Relaxed point defects in Nb25Ge23Ti24 (Pm)

Each is one defect in a periodic cell, named by the atoms that it adds and removes. Nearby atoms may have rearranged, and its site needn't be the most stable one. Unless it was free, the lattice is the bulk crystal's, which may come from another functional.

One Nb vacancy (Ge23Nb24Ti24), relaxed in r2SCAN:
71
Lattice="0 -10.5237 0 -10.8671 0 0.0336 -8.5665 0 -10.6406" pbc="T T T"
Ge -12.005 -0.024 -10.162
Ti -9.803 -8.789 -10.112
Ge -11.925 -7.007 -10.139
Ti -9.781 -5.286 -10.093
Ge -11.925 -3.566 -10.139
Ti -9.803 -1.783 -10.112
Ti -14.77 -7.036 -9.492
Ti -14.77 -3.536 -9.491
Ti -14.756 -0.024 -9.473
Nb -17.331 -8.799 -9.064
Nb -17.331 -1.773 -9.064
Nb -17.344 -5.286 -9.04
Ge -8.362 -7.049 -8.692
Ge -8.362 -3.523 -8.692
Ge -8.364 -0.024 -8.707
Nb -12.717 -8.785 -8.384
Nb -12.725 -5.286 -8.365
Nb -12.717 -1.787 -8.384
Nb -10.771 -7.041 -7.622
Nb -10.771 -3.531 -7.622
Nb -10.769 -0.024 -7.633
Ge -15.139 -8.785 -7.366
Ge -15.139 -1.787 -7.365
Ge -15.145 -5.286 -7.34
Nb -6.17 -7.046 -6.996
Nb -6.17 -3.526 -6.996
Nb -6.153 -0.024 -7.011
Ti -8.736 -8.803 -6.546
Ti -8.73 -5.286 -6.55
Ti -8.736 -1.769 -6.546
Ti -13.656 -0.025 -6.032
Ti -13.723 -7.057 -5.927
Ge -11.552 -5.286 -5.852
Ti -13.723 -3.515 -5.927
Ge -11.568 -8.787 -5.842
Ge -11.568 -1.785 -5.842
Ge -7.642 -0.024 -4.85
Ti -5.538 -8.764 -4.798
Ge -7.695 -7.045 -4.838
Ti -5.535 -5.286 -4.754
Ge -7.695 -3.527 -4.838
Ti -5.538 -1.807 -4.798
Ti -10.483 -7.038 -4.16
Ti -10.482 -3.534 -4.16
Ti -10.495 -0.024 -4.172
Nb -13.156 -8.905 -3.7
Nb -13.081 -5.286 -3.717
Nb -13.155 -1.667 -3.7
Ge -4.098 -7.067 -3.363
Ge -4.098 -3.505 -3.363
Nb -8.407 -8.831 -3.055
Nb -8.455 -5.286 -3.066
Nb -8.407 -1.741 -3.055
Nb -6.307 -0.024 -2.381
Nb -6.494 -7.035 -2.326
Nb -6.494 -3.537 -2.326
Ge -10.878 -8.813 -2.076
Ge -10.878 -1.759 -2.076
Ge -10.874 -5.286 -2.022
Nb -1.895 -7.06 -1.699
Nb -1.895 -3.513 -1.699
Nb -1.928 -0.024 -1.664
Ti -4.462 -5.286 -1.233
Ti -4.448 -8.706 -1.147
Ti -4.448 -1.865 -1.146
Ti -9.413 -7.063 -0.653
Ti -9.413 -3.508 -0.653
Ti -9.401 -0.024 -0.66
Ge -7.219 -8.832 -0.578
Ge -7.277 -5.286 -0.553
Ge -7.219 -1.74 -0.578
